Relaxed structures from a DFT study of these cases:
- MoOCl4 adsorbed on a full inhibitor layer of butanethiol (bound by BuSH → C4H9S* + ½ H2; 5.6 per nm²) on bare TiN(100)
- the reaction [C4H9S]* + MoOCl4 → Cl* + [C4H9S]MoOCl3 at a full inhibitor layer of butanethiol (bound by BuSH → C4H9S* + ½ H2; 5.6 per nm²) on bare TiN(100)
- the reaction MoOCl4 → MoOCl3* + Cl* at a full inhibitor layer of butanethiol (bound by BuSH → C4H9S* + ½ H2; 5.6 per nm²) on bare TiN(100)
- MoOCl4 adsorbed on a full inhibitor layer of butanethiol (bound by BuSH → C4H9S* + ½ H2; 5.6 per nm²), less one molecule per cell, on bare TiN(100)
- the reaction MoOCl4 → MoOCl3* + Cl* at a full inhibitor layer of butanethiol (bound by BuSH → C4H9S* + ½ H2; 5.6 per nm²), less one molecule per cell, on bare TiN(100)
- the reaction [C4H9S]* + MoOCl4 → Cl* + [C4H9S]MoOCl3* at a full inhibitor layer of butanethiol (bound by BuSH → C4H9S* + ½ H2; 5.6 per nm²), less one molecule per cell, on bare TiN(100)

They can include metastable forms and reference structures, such as a clean host or a free molecule. Learned potentials proposed many of the starting structures, and made any amorphous part.

A slab (C40Cl4H90MoN80OS10Ti80), relaxed in r2SCAN+rVV10 with the first 80 atoms held:
306
Lattice="13.3585 0 0 0 13.3585 0 0 0 30" pbc="T T F"
N 0 0 6
N 6.679 0 6
Ti 4.676 0.668 6
Ti 11.355 0.668 6
N 2.672 1.336 6
N 9.351 1.336 6
Ti 0.668 2.004 6
Ti 7.347 2.004 6
N 5.343 2.672 6
N 12.023 2.672 6
Ti 3.34 3.34 6
Ti 10.019 3.34 6
N 1.336 4.008 6
N 8.015 4.008 6
Ti 6.011 4.676 6
Ti 12.691 4.676 6
N 4.008 5.343 6
N 10.687 5.343 6
Ti 2.004 6.011 6
Ti 8.683 6.011 6
N 0 6.679 6
N 6.679 6.679 6
Ti 4.676 7.347 6
Ti 11.355 7.347 6
N 2.672 8.015 6
N 9.351 8.015 6
Ti 0.668 8.683 6
Ti 7.347 8.683 6
N 5.343 9.351 6
N 12.023 9.351 6
Ti 3.34 10.019 6
Ti 10.019 10.019 6
N 1.336 10.687 6
N 8.015 10.687 6
Ti 6.011 11.355 6
Ti 12.691 11.355 6
N 4.008 12.023 6
N 10.687 12.023 6
Ti 2.004 12.691 6
Ti 8.683 12.691 6
Ti 0 0 8.112
Ti 6.679 0 8.112
N 4.676 0.668 8.112
N 11.355 0.668 8.112
Ti 2.672 1.336 8.112
Ti 9.351 1.336 8.112
N 0.668 2.004 8.112
N 7.347 2.004 8.112
Ti 5.343 2.672 8.112
Ti 12.023 2.672 8.112
N 3.34 3.34 8.112
N 10.019 3.34 8.112
Ti 1.336 4.008 8.112
Ti 8.015 4.008 8.112
N 6.011 4.676 8.112
N 12.691 4.676 8.112
Ti 4.008 5.343 8.112
Ti 10.687 5.343 8.112
N 2.004 6.011 8.112
N 8.683 6.011 8.112
Ti 0 6.679 8.112
Ti 6.679 6.679 8.112
N 4.676 7.347 8.112
N 11.355 7.347 8.112
Ti 2.672 8.015 8.112
Ti 9.351 8.015 8.112
N 0.668 8.683 8.112
N 7.347 8.683 8.112
Ti 5.343 9.351 8.112
Ti 12.023 9.351 8.112
N 3.34 10.019 8.112
N 10.019 10.019 8.112
Ti 1.336 10.687 8.112
Ti 8.015 10.687 8.112
N 6.011 11.355 8.112
N 12.691 11.355 8.112
Ti 4.008 12.023 8.112
Ti 10.687 12.023 8.112
N 2.004 12.691 8.112
N 8.683 12.691 8.112
Ti 4.675 0.654 10.221
Ti 11.381 0.656 10.22
Ti 0.664 1.958 10.204
Ti 7.356 1.993 10.215
N 12.025 2.672 10.249
Ti 3.351 3.34 10.198
Ti 10.016 3.322 10.247
Ti 6.003 4.659 10.244
Ti 12.672 4.688 10.207
Ti 1.985 6.026 10.221
Ti 8.701 6.017 10.225
Ti 4.683 7.359 10.212
Ti 11.366 7.355 10.243
Ti 0.63 8.683 10.249
Ti 7.351 8.708 10.247
Ti 6.028 11.361 10.222
Ti 1.983 12.708 10.221
Ti 8.678 12.667 10.243
N 0 13.352 10.235
N 6.681 0.001 10.261
N 2.683 1.335 10.253
N 9.36 1.323 10.291
N 5.347 2.661 10.282
N 1.331 3.999 10.259
N 8.014 4.007 10.251
N 10.684 5.339 10.257
N 4.003 5.354 10.255
N 6.685 6.68 10.26
N 13.35 6.681 10.262
N 2.658 8.015 10.272
N 9.354 8.018 10.258
N 5.334 9.366 10.27
N 12.019 9.361 10.273
Ti 3.309 10.014 10.259
Ti 10.039 10.016 10.254
N 1.32 10.692 10.286
N 8.025 10.679 10.255
Ti 12.687 11.374 10.257
N 3.999 12.011 10.27
N 10.681 12.024 10.281
N 11.418 0.685 12.215
N 0.723 1.961 12.203
N 7.382 2.031 12.229
N 3.359 3.389 12.2
N 12.686 4.661 12.249
N 4.722 7.395 12.223
N 6.045 11.39 12.23
N 4.658 0.62 12.286
Ti 1.326 4.008 12.268
Ti 7.987 4.015 12.309
N 5.954 4.652 12.315
N 1.951 5.969 12.252
N 8.696 6.008 12.262
Ti 6.681 6.681 12.311
N 11.361 7.342 12.309
Ti 9.362 7.993 12.339
N 0.667 8.678 12.34
N 3.232 9.97 12.284
N 12.666 11.421 12.301
N 2.021 12.735 12.261
N 8.644 12.672 12.28
Ti 6.693 0.012 12.426
Ti 2.702 1.347 12.417
Ti 9.371 1.318 12.412
Ti 5.32 2.624 12.401
Ti 12.03 2.664 12.376
N 10.017 3.296 12.373
Ti 10.686 5.279 12.359
Ti 4.017 5.358 12.367
Ti 2.664 7.978 12.361
N 7.325 8.675 12.364
Ti 5.315 9.384 12.371
N 10.051 10.023 12.351
Ti 1.294 10.742 12.371
Ti 4.008 12.011 12.373
Ti 10.694 12.048 12.405
Ti 13.332 6.65 12.478
Ti 8.001 10.656 12.522
Ti 12.01 9.365 12.577
Ti 0.02 0.086 12.799
O 10.7 4.939 14.447
S 4.766 10.832 14.438
S 13.128 2.361 14.512
S 3.782 6.708 14.49
S 10.551 0.075 14.563
S 6.769 1.163 14.577
S 3.25 2.462 14.557
S 7.386 5.328 14.637
Cl 13.328 6.345 14.733
S 1.192 12.41 14.684
Cl 9.487 7.745 14.783
S 12.629 9.436 14.823
S 8.095 10.664 14.823
H 2.589 10.082 15.261
H 5.256 4.57 15.351
H 2.012 5.382 15.465
H 7.061 8.587 15.53
Mo 9.525 5.469 15.579
C 3.615 10.107 15.644
H 5.069 0.051 15.846
H 11.129 2.77 15.786
C 2.892 5.895 15.845
H 3.946 9.076 15.786
C 6.216 4.654 15.86
H 6.599 12.563 15.915
C 6.141 0.197 15.983
C 12.156 2.517 16.029
C 7.203 9.575 15.976
H 12.568 12.279 16.016
H 8.673 13.083 15.988
H 1.779 1.466 16.076
C 2.853 1.65 16.136
H 6.57 3.658 16.117
H 10.625 9.255 16.142
H 6.221 10.028 16.105
C 9.736 12.898 16.117
H 3.343 0.678 16.208
H 3.573 5.133 16.222
H 9.857 11.819 16.18
C 0.265 12.123 16.235
C 11.612 9.669 16.318
H 12.144 1.51 16.439
H 0.414 11.061 16.432
H 2.006 7.732 16.541
H 11.497 10.739 16.49
H 12.579 4.513 16.729
Cl 8.969 3.527 16.803
H 5.677 6.519 16.786
H 3.269 11.876 16.811
C 3.723 10.889 16.946
C 12.755 3.48 17.045
C 2.55 6.875 16.952
H 0.485 3.354 17.085
H 2.717 3.522 17.145
C 6.181 5.587 17.068
H 4.779 11.075 17.164
C 6.451 0.85 17.319
C 3.189 2.551 17.312
H 4.265 2.733 17.332
H 7.209 5.86 17.34
H 12.358 7.936 17.346
H 8.762 8.826 17.263
C 7.916 9.514 17.319
C 10.237 0.205 17.385
H 0.348 0.6 17.379
H 7.528 1.019 17.412
H 9.997 1.27 17.38
H 5.996 1.844 17.366
H 3.488 7.261 17.369
H 11.325 0.131 17.455
C 12.272 9.011 17.523
C 0.68 12.92 17.466
Cl 10.147 6.378 17.631
H 13.293 9.389 17.648
H 8.324 10.501 17.561
H 1.766 12.953 17.556
H 0.692 6.127 17.72
H 2.037 10.001 17.947
H 4.473 4.784 18.118
C 1.727 6.225 18.059
C 3.104 10.168 18.133
H 2.085 5.205 18.225
H 6.508 8.127 18.161
H 3.551 9.174 18.216
C 5.533 4.971 18.302
C 12.152 3.232 18.428
H 11.069 3.363 18.372
C 6.973 9.077 18.434
H 6.397 12.36 18.419
H 4.867 13.199 18.353
C 5.942 0 18.477
H 5.997 3.994 18.485
H 6.157 9.805 18.519
H 8.548 12.841 18.512
H 1.637 1.906 18.646
H 10.436 8.93 18.622
H 12.37 12.188 18.615
C 9.634 12.902 18.622
C 2.725 2.01 18.661
H 12.319 2.183 18.698
H 9.982 11.865 18.685
C 0.092 12.302 18.737
H 3.123 1.001 18.811
C 11.459 9.273 18.788
H 0.484 11.287 18.854
H 11.397 10.351 18.959
H 1.45 8.022 19.237
H 12.505 5.184 19.285
H 5.194 6.809 19.406
C 1.79 6.994 19.37
C 3.306 10.914 19.444
H 2.935 11.938 19.378
C 12.715 4.137 19.512
C 5.683 5.841 19.542
H 0.439 4.024 19.607
H 2.815 7.03 19.75
H 8.454 8.165 19.727
H 4.367 10.968 19.7
C 6.22 0.616 19.839
C 3.125 2.887 19.841
H 2.714 3.894 19.751
H 6.736 6.028 19.763
C 7.683 8.939 19.774
C 9.983 0.292 19.901
H 13.322 0.753 19.94
H 9.623 1.324 19.857
H 5.785 1.615 19.908
H 4.208 2.986 19.916
H 12.117 7.52 19.876
H 11.063 0.333 20.05
H 7.291 0.715 20.018
C 12.022 8.598 20.028
C 0.371 13.1 20.005
H 1.163 6.534 20.136
H 8.171 9.877 20.054
H 1.441 13.194 20.196
H 13.012 8.987 20.279
H 2.787 10.423 20.27
H 5.232 5.363 20.414
H 12.268 3.911 20.483
H 5.797 0.014 20.646
H 6.988 8.67 20.571
H 2.762 2.466 20.781
H 9.543 13.174 20.78
H 11.372 8.759 20.891
H 13.279 12.615 20.873

A slab (C40Cl4H90MoN80OS10Ti80), relaxed in r2SCAN+rVV10 with the first 80 atoms held:
306
Lattice="13.3585 0 0 0 13.3585 0 0 0 30" pbc="T T F"
N 0 0 6
N 6.679 0 6
Ti 4.676 0.668 6
Ti 11.355 0.668 6
N 2.672 1.336 6
N 9.351 1.336 6
Ti 0.668 2.004 6
Ti 7.347 2.004 6
N 5.343 2.672 6
N 12.023 2.672 6
Ti 3.34 3.34 6
Ti 10.019 3.34 6
N 1.336 4.008 6
N 8.015 4.008 6
Ti 6.011 4.676 6
Ti 12.691 4.676 6
N 4.008 5.343 6
N 10.687 5.343 6
Ti 2.004 6.011 6
Ti 8.683 6.011 6
N 0 6.679 6
N 6.679 6.679 6
Ti 4.676 7.347 6
Ti 11.355 7.347 6
N 2.672 8.015 6
N 9.351 8.015 6
Ti 0.668 8.683 6
Ti 7.347 8.683 6
N 5.343 9.351 6
N 12.023 9.351 6
Ti 3.34 10.019 6
Ti 10.019 10.019 6
N 1.336 10.687 6
N 8.015 10.687 6
Ti 6.011 11.355 6
Ti 12.691 11.355 6
N 4.008 12.023 6
N 10.687 12.023 6
Ti 2.004 12.691 6
Ti 8.683 12.691 6
Ti 0 0 8.112
Ti 6.679 0 8.112
N 4.676 0.668 8.112
N 11.355 0.668 8.112
Ti 2.672 1.336 8.112
Ti 9.351 1.336 8.112
N 0.668 2.004 8.112
N 7.347 2.004 8.112
Ti 5.343 2.672 8.112
Ti 12.023 2.672 8.112
N 3.34 3.34 8.112
N 10.019 3.34 8.112
Ti 1.336 4.008 8.112
Ti 8.015 4.008 8.112
N 6.011 4.676 8.112
N 12.691 4.676 8.112
Ti 4.008 5.343 8.112
Ti 10.687 5.343 8.112
N 2.004 6.011 8.112
N 8.683 6.011 8.112
Ti 0 6.679 8.112
Ti 6.679 6.679 8.112
N 4.676 7.347 8.112
N 11.355 7.347 8.112
Ti 2.672 8.015 8.112
Ti 9.351 8.015 8.112
N 0.668 8.683 8.112
N 7.347 8.683 8.112
Ti 5.343 9.351 8.112
Ti 12.023 9.351 8.112
N 3.34 10.019 8.112
N 10.019 10.019 8.112
Ti 1.336 10.687 8.112
Ti 8.015 10.687 8.112
N 6.011 11.355 8.112
N 12.691 11.355 8.112
Ti 4.008 12.023 8.112
Ti 10.687 12.023 8.112
N 2.004 12.691 8.112
N 8.683 12.691 8.112
Ti 4.7 0.661 10.242
N 9.351 1.334 10.21
Ti 3.319 3.348 10.22
Ti 12.663 4.679 10.226
N 10.668 5.333 10.245
Ti 1.972 6.002 10.235
Ti 8.687 6.005 10.221
N 6.674 6.669 10.247
Ti 4.667 7.353 10.209
Ti 11.334 7.356 10.217
Ti 0.678 8.693 10.211
Ti 7.344 8.69 10.222
Ti 3.335 10.01 10.223
Ti 10.035 10.033 10.222
Ti 6.049 11.365 10.221
Ti 12.693 11.351 10.227
Ti 2.028 12.689 10.211
Ti 8.704 12.718 10.243
N 6.699 0.005 10.25
Ti 11.32 0.691 10.258
N 2.685 1.334 10.26
Ti 0.665 1.98 10.25
Ti 7.387 1.992 10.263
N 5.34 2.66 10.292
N 12.02 2.672 10.292
Ti 9.989 3.301 10.272
N 1.311 3.998 10.269
N 8.002 4.005 10.272
Ti 5.995 4.642 10.253
N 3.993 5.349 10.264
N 13.339 6.69 10.268
N 2.668 8.002 10.262
N 9.339 8.024 10.262
N 12.028 9.347 10.266
N 5.344 9.359 10.254
N 1.34 10.691 10.259
N 8.035 10.688 10.278
N 4.03 12.01 10.275
N 10.697 12.03 10.252
N 13.357 13.349 10.291
N 12.642 4.743 12.227
N 4.722 7.383 12.228
N 0.719 8.705 12.245
N 6.097 11.375 12.237
N 2.074 12.711 12.221
N 4.727 0.598 12.289
N 11.341 0.726 12.31
N 0.716 1.904 12.287
N 7.385 2.023 12.335
N 10 3.303 12.347
N 3.297 3.403 12.258
N 5.953 4.667 12.35
Ti 10.635 5.373 12.329
N 1.897 5.981 12.284
N 8.664 6.038 12.288
Ti 6.69 6.667 12.257
N 11.287 7.349 12.258
N 7.281 8.656 12.282
N 3.286 9.978 12.279
N 10.087 10.046 12.259
N 12.68 11.316 12.271
N 8.719 12.682 12.308
Ti 6.741 0.018 12.395
Ti 2.692 1.332 12.391
Ti 5.265 2.654 12.382
Ti 12.003 2.68 12.412
Ti 1.294 3.99 12.387
Ti 7.969 3.975 12.383
Ti 3.978 5.37 12.365
Ti 13.324 6.719 12.371
Ti 2.681 7.988 12.365
Ti 9.342 8.05 12.385
Ti 12.046 9.332 12.398
Ti 5.345 9.36 12.368
Ti 8.034 10.628 12.388
Ti 1.354 10.684 12.403
Ti 4.053 11.987 12.37
Ti 10.685 12.017 12.377
Ti 0.054 13.308 12.374
Ti 9.382 1.264 13.124
S 13.258 3.559 14.449
S 3.614 2.193 14.528
S 3.598 6.759 14.456
S 8.985 9.367 14.52
S 5.091 10.659 14.483
S 1.353 11.966 14.532
S 13.027 8.276 14.585
S 10.983 12.9 14.606
S 7.251 0.73 14.67
Cl 10.697 5.535 14.69
S 7.588 4.807 14.866
H 5.222 4.507 15.029
Cl 10.014 2.4 15.178
H 1.412 6.028 15.185
H 0.992 1.545 15.256
H 4.59 0.193 15.462
H 6.816 8.875 15.464
C 2.403 6.078 15.644
H 7.936 7.507 15.628
C 0.335 2.304 15.688
C 7.842 8.591 15.717
H 3.065 10.075 15.666
H 7.84 11.982 15.705
C 3.865 0.928 15.818
C 6.036 4.439 15.752
H 10.979 7.861 15.81
H 4.303 8.825 15.793
C 4.13 9.902 15.833
H 2.908 0.412 15.925
H 12.741 1.834 15.948
H 2.722 5.055 15.857
H 0.917 10.155 16.028
C 0.675 11.218 16.046
H 12.949 11.297 16.018
H 6.2 12.461 16.013
C 7.223 12.836 15.995
H 6.113 3.409 16.09
C 12.037 7.798 16.061
H 12.273 6.748 16.242
C 10.584 12.177 16.233
H 10.968 11.154 16.253
H 9.507 12.103 16.343
Mo 9.384 4.663 16.544
H 5.465 6.362 16.536
H 1.97 3.278 16.684
H 2.018 7.927 16.666
C 0.935 3.005 16.902
C 5.852 5.408 16.913
C 2.389 6.925 16.908
H 5.286 1.991 17.03
C 4.278 1.584 17.128
H 0.389 3.936 17.052
C 8.231 9.062 17.114
H 10.841 0.735 17.17
O 9.216 6.183 17.196
H 11.932 9.613 17.232
H 8.116 10.149 17.159
H 5.708 10.376 17.188
C 4.619 10.474 17.154
H 4.412 11.548 17.189
H 2.355 11.821 17.225
H 1.047 12.979 17.215
H 12.275 13.099 17.192
C 7.584 0.08 17.343
H 8.596 0.495 17.328
H 3.626 2.441 17.31
H 6.827 5.625 17.345
H 3.417 7.051 17.259
C 12.324 8.595 17.324
H 9.296 8.861 17.267
C 1.266 11.908 17.265
C 11.189 13.066 17.314
H 6.937 0.94 17.521
H 0.043 8.689 17.475
Cl 11.303 3.976 17.724
H 3.937 4.783 17.718
H 0.52 6.198 17.691
Cl 8.129 3.331 17.988
C 4.98 4.865 18.038
C 1.558 6.304 18.021
H 7.495 7.327 18.129
H 6.378 8.665 18.143
H 1.593 1.388 18.169
H 13.225 1.695 18.213
C 0.844 2.183 18.183
H 1.913 5.287 18.199
C 7.436 8.408 18.237
H 3.279 0.115 18.344
C 4.223 0.665 18.341
H 5.312 3.853 18.272
H 10.653 7.669 18.318
H 4.195 8.714 18.306
H 5.011 13.274 18.269
C 4.013 9.791 18.374
H 2.927 9.906 18.355
H 8.169 11.653 18.397
H 6.462 11.945 18.418
C 11.696 7.909 18.539
C 7.427 12.448 18.493
H 0.956 10.273 18.627
C 0.753 11.346 18.585
H 13.026 11.435 18.613
H 12.181 6.941 18.695
C 10.826 12.614 18.722
H 9.746 12.576 18.806
H 11.166 11.588 18.89
H 4.855 6.761 19.108
H 1.303 8.121 19.185
C 5.093 5.711 19.299
C 1.624 7.087 19.324
C 1.006 3.022 19.445
H 1.965 3.546 19.461
H 0.216 3.773 19.508
H 11.012 1.207 19.637
C 4.361 1.434 19.649
C 7.957 8.789 19.616
H 5.29 2.009 19.675
H 6.115 5.674 19.684
H 2.643 7.111 19.715
H 11.182 9.656 19.721
C 4.578 10.312 19.69
C 11.368 0.185 19.798
H 12.458 0.212 19.794
H 3.536 2.137 19.773
H 8.979 8.43 19.751
C 11.768 8.739 19.814
H 7.967 9.872 19.765
H 5.638 10.073 19.784
H 4.483 11.398 19.765
C 1.357 12.022 19.808
H 1.216 13.105 19.777
H 8.458 0.341 19.948
H 2.429 11.835 19.875
C 7.545 13.107 19.862
H 6.71 0.425 20.038
H 4.424 5.352 20.084
H 0.982 6.642 20.087
H 12.794 9.025 20.056
H 0.955 2.401 20.342
H 7.345 8.349 20.407
H 4.359 0.762 20.51
H 4.059 9.872 20.544
H 11.372 8.182 20.665
H 0.896 11.654 20.728
H 7.547 12.363 20.661
H 11.047 13.225 20.792

A slab (C40Cl4H90MoN80OS10Ti80, net moment 1 μB), relaxed in r2SCAN+rVV10 with the first 80 atoms held:
306
Lattice="13.3585 0 0 0 13.3585 0 0 0 30" pbc="T T F"
N 0 0 6
N 6.679 0 6
Ti 4.676 0.668 6
Ti 11.355 0.668 6
N 2.672 1.336 6
N 9.351 1.336 6
Ti 0.668 2.004 6
Ti 7.347 2.004 6
N 5.343 2.672 6
N 12.023 2.672 6
Ti 3.34 3.34 6
Ti 10.019 3.34 6
N 1.336 4.008 6
N 8.015 4.008 6
Ti 6.011 4.676 6
Ti 12.691 4.676 6
N 4.008 5.343 6
N 10.687 5.343 6
Ti 2.004 6.011 6
Ti 8.683 6.011 6
N 0 6.679 6
N 6.679 6.679 6
Ti 4.676 7.347 6
Ti 11.355 7.347 6
N 2.672 8.015 6
N 9.351 8.015 6
Ti 0.668 8.683 6
Ti 7.347 8.683 6
N 5.343 9.351 6
N 12.023 9.351 6
Ti 3.34 10.019 6
Ti 10.019 10.019 6
N 1.336 10.687 6
N 8.015 10.687 6
Ti 6.011 11.355 6
Ti 12.691 11.355 6
N 4.008 12.023 6
N 10.687 12.023 6
Ti 2.004 12.691 6
Ti 8.683 12.691 6
Ti 0 0 8.112
Ti 6.679 0 8.112
N 4.676 0.668 8.112
N 11.355 0.668 8.112
Ti 2.672 1.336 8.112
Ti 9.351 1.336 8.112
N 0.668 2.004 8.112
N 7.347 2.004 8.112
Ti 5.343 2.672 8.112
Ti 12.023 2.672 8.112
N 3.34 3.34 8.112
N 10.019 3.34 8.112
Ti 1.336 4.008 8.112
Ti 8.015 4.008 8.112
N 6.011 4.676 8.112
N 12.691 4.676 8.112
Ti 4.008 5.343 8.112
Ti 10.687 5.343 8.112
N 2.004 6.011 8.112
N 8.683 6.011 8.112
Ti 0 6.679 8.112
Ti 6.679 6.679 8.112
N 4.676 7.347 8.112
N 11.355 7.347 8.112
Ti 2.672 8.015 8.112
Ti 9.351 8.015 8.112
N 0.668 8.683 8.112
N 7.347 8.683 8.112
Ti 5.343 9.351 8.112
Ti 12.023 9.351 8.112
N 3.34 10.019 8.112
N 10.019 10.019 8.112
Ti 1.336 10.687 8.112
Ti 8.015 10.687 8.112
N 6.011 11.355 8.112
N 12.691 11.355 8.112
Ti 4.008 12.023 8.112
Ti 10.687 12.023 8.112
N 2.004 12.691 8.112
N 8.683 12.691 8.112
N 6.698 0.004 10.25
Ti 4.699 0.661 10.242
N 9.351 1.334 10.21
Ti 0.665 1.98 10.249
Ti 3.319 3.348 10.22
Ti 12.662 4.679 10.227
N 10.669 5.332 10.245
Ti 1.972 6.001 10.235
Ti 8.687 6.005 10.221
N 6.674 6.669 10.245
Ti 4.667 7.353 10.208
Ti 11.333 7.356 10.219
Ti 0.678 8.693 10.211
Ti 7.344 8.69 10.221
Ti 3.335 10.01 10.223
Ti 10.035 10.033 10.223
Ti 6.049 11.365 10.22
Ti 12.693 11.351 10.227
Ti 2.028 12.689 10.211
Ti 8.704 12.718 10.243
Ti 11.321 0.691 10.257
N 2.685 1.334 10.26
Ti 7.387 1.991 10.262
N 5.34 2.66 10.291
N 12.021 2.672 10.291
Ti 9.989 3.3 10.272
N 1.311 3.998 10.27
N 8.002 4.004 10.269
Ti 5.994 4.641 10.254
N 3.993 5.349 10.263
N 13.339 6.689 10.269
N 2.667 8.002 10.262
N 9.339 8.024 10.262
N 12.028 9.347 10.266
N 5.344 9.359 10.254
N 1.341 10.69 10.26
N 8.035 10.688 10.277
N 4.029 12.01 10.275
N 10.697 12.03 10.251
N 13.357 13.349 10.291
N 12.641 4.745 12.23
N 4.722 7.383 12.227
N 0.719 8.705 12.245
N 6.096 11.375 12.239
N 2.074 12.712 12.222
N 4.726 0.598 12.289
N 11.341 0.727 12.31
N 0.716 1.905 12.286
N 7.384 2.021 12.335
N 3.297 3.403 12.258
Ti 10.631 5.37 12.321
N 1.899 5.982 12.284
N 8.665 6.035 12.292
Ti 6.688 6.669 12.251
N 11.287 7.348 12.262
N 7.281 8.657 12.281
N 3.286 9.978 12.279
N 10.086 10.046 12.26
N 12.68 11.316 12.273
N 8.719 12.683 12.307
Ti 6.741 0.019 12.394
Ti 2.693 1.333 12.391
Ti 5.266 2.654 12.38
Ti 12.003 2.679 12.41
N 10 3.3 12.352
Ti 1.294 3.991 12.386
Ti 7.97 3.973 12.372
N 5.955 4.669 12.354
Ti 3.979 5.37 12.364
Ti 13.324 6.718 12.37
Ti 2.681 7.988 12.364
Ti 9.342 8.05 12.382
Ti 12.046 9.332 12.396
Ti 5.344 9.361 12.367
Ti 8.034 10.628 12.386
Ti 1.354 10.684 12.402
Ti 4.052 11.987 12.37
Ti 10.686 12.019 12.376
Ti 0.055 13.308 12.373
Ti 9.38 1.263 13.123
S 3.616 2.195 14.532
S 13.256 3.558 14.452
S 3.602 6.755 14.459
S 8.988 9.362 14.523
S 5.092 10.655 14.486
S 1.355 11.967 14.534
S 13.031 8.278 14.589
S 10.979 12.91 14.606
S 7.253 0.726 14.673
Cl 10.683 5.544 14.711
S 7.594 4.802 14.872
H 5.237 4.503 15.045
Cl 10.002 2.405 15.205
H 1.417 6.026 15.189
H 0.996 1.545 15.256
H 4.593 0.193 15.464
H 6.822 8.865 15.47
C 2.407 6.075 15.648
H 7.945 7.5 15.633
C 0.338 2.303 15.689
C 7.849 8.584 15.722
H 3.066 10.074 15.668
H 7.841 11.976 15.707
C 3.867 0.928 15.82
C 6.05 4.436 15.769
H 10.985 7.869 15.816
H 4.301 8.822 15.795
C 4.131 9.899 15.835
H 2.91 0.411 15.925
H 2.725 5.052 15.862
H 12.746 1.829 15.951
H 0.916 10.157 16.03
C 0.677 11.221 16.048
H 12.95 11.301 16.02
H 6.2 12.455 16.012
C 7.223 12.831 15.996
H 6.124 3.406 16.107
C 12.043 7.804 16.066
H 12.278 6.754 16.249
H 10.97 11.161 16.248
C 10.584 12.183 16.231
H 9.508 12.106 16.342
H 5.476 6.36 16.547
Mo 9.386 4.632 16.57
H 1.976 3.273 16.683
H 2.022 7.925 16.667
C 0.94 3.003 16.902
C 5.862 5.408 16.928
C 2.393 6.923 16.911
H 5.287 1.988 17.035
C 4.279 1.582 17.131
H 0.399 3.938 17.05
C 8.237 9.057 17.118
H 10.843 0.739 17.172
O 9.217 6.153 17.228
H 11.937 9.619 17.236
H 8.123 10.144 17.16
H 5.709 10.372 17.189
C 4.62 10.47 17.156
H 4.414 11.544 17.19
H 2.357 11.821 17.226
H 1.051 12.981 17.216
H 12.276 13.101 17.193
C 7.582 0.073 17.346
H 8.593 0.489 17.331
H 3.627 2.439 17.314
H 3.421 7.05 17.262
C 12.33 8.601 17.328
H 9.303 8.858 17.272
C 1.268 11.91 17.267
C 11.189 13.069 17.315
H 6.833 5.628 17.367
H 6.932 0.932 17.524
H 0.049 8.697 17.48
Cl 11.311 3.963 17.731
H 3.943 4.784 17.721
H 0.524 6.198 17.694
Cl 8.132 3.316 18.013
C 4.984 4.865 18.049
C 1.562 6.304 18.025
H 7.5 7.325 18.139
H 6.385 8.664 18.148
H 1.599 1.389 18.172
H 13.23 1.693 18.215
C 0.849 2.184 18.185
H 1.917 5.287 18.204
C 7.442 8.406 18.244
H 3.279 0.112 18.345
C 4.222 0.662 18.344
H 5.312 3.852 18.284
H 10.66 7.675 18.324
H 4.195 8.712 18.309
H 5.011 13.271 18.272
C 4.014 9.788 18.376
H 2.928 9.904 18.357
H 8.169 11.647 18.399
H 6.461 11.937 18.42
C 11.702 7.915 18.544
C 7.426 12.441 18.495
H 0.957 10.276 18.63
C 0.754 11.349 18.587
H 13.027 11.438 18.614
H 12.189 6.948 18.701
C 10.826 12.616 18.722
H 9.746 12.577 18.805
H 11.167 11.59 18.89
H 4.853 6.76 19.117
H 1.304 8.122 19.187
C 5.091 5.711 19.31
C 1.627 7.088 19.327
C 1.01 3.023 19.446
H 1.97 3.546 19.464
H 0.221 3.776 19.509
H 11.01 1.208 19.638
C 7.963 8.79 19.622
C 4.358 1.429 19.653
H 5.287 2.005 19.681
H 6.111 5.675 19.7
H 2.645 7.115 19.718
H 11.186 9.662 19.726
C 4.578 10.31 19.692
C 11.367 0.187 19.799
H 12.457 0.215 19.794
H 3.534 2.132 19.776
H 8.985 8.433 19.758
C 11.774 8.745 19.819
H 7.971 9.873 19.769
H 5.639 10.073 19.786
H 4.483 11.396 19.767
C 1.358 12.025 19.811
H 1.216 13.107 19.78
H 2.429 11.838 19.878
C 7.542 13.099 19.865
H 8.455 0.333 19.952
H 6.707 0.416 20.041
H 4.418 5.352 20.092
H 0.986 6.642 20.091
H 12.798 9.033 20.061
H 0.956 2.403 20.344
H 7.351 8.351 20.413
H 4.355 0.757 20.514
H 4.06 9.87 20.546
H 11.377 8.188 20.67
H 0.897 11.656 20.73
H 7.545 12.354 20.664
H 11.047 13.227 20.793
